Relaxed crystal structures

CeCu2Al7 (Cmmm), relaxed in PBE:
{"group": "Cmmm", "cell": {"a": 6.773, "b": 12.259, "c": 4.189}, "sites": [["Ce", "2a", 0, 0, 0], ["Al", "2b", 0.5, 0, 0], ["Al", "4e", 0.25, 0.25, 0], ["Cu", "4j", 0, 0.2161, 0.5], ["Al", "8q", 0.3018, 0.1071, 0.5]]}

CeCu3Al6 (P-6m2), relaxed in PBE:
{"group": "P-6m2", "cell": {"a": 6.886, "c": 4.093}, "sites": [["Ce", "1a", 0, 0, 0], ["Cu", "3k", 0.2093, 0.7907, 0.5], ["Al", "3k", 0.7968, 0.2032, 0.5], ["Al", "3j", 0.4764, 0.5236, 0]]}

CeCu3Al6 (Amm2), relaxed in PBE:
{"group": "Amm2", "cell": {"a": 4.076, "b": 6.902, "c": 12.16}, "sites": [["Ce", "2a", 0, 0, 0], ["Cu", "2a", 0, 0, 0.3356], ["Cu", "4e", 0.5, 0.1894, 0.6023], ["Al", "2b", 0.5, 0, 0.2024], ["Al", "4e", 0.5, 0.2099, 0.3952], ["Al", "2a", 0, 0, 0.5377], ["Al", "4d", 0, 0.3078, 0.2341]]}

CeCu2Al7 (Amm2), relaxed in PBE:
{"group": "Amm2", "cell": {"a": 4.122, "b": 7.083, "c": 11.92}, "sites": [["Ce", "2a", 0, 0, 0], ["Cu", "4e", 0.5, 0.1899, 0.6131], ["Al", "2b", 0.5, 0, 0.2083], ["Al", "2b", 0.5, 0, 0.7916], ["Al", "4e", 0.5, 0.1876, 0.4089], ["Al", "2a", 0, 0, 0.5422], ["Al", "4d", 0, 0.2524, 0.2461]]}
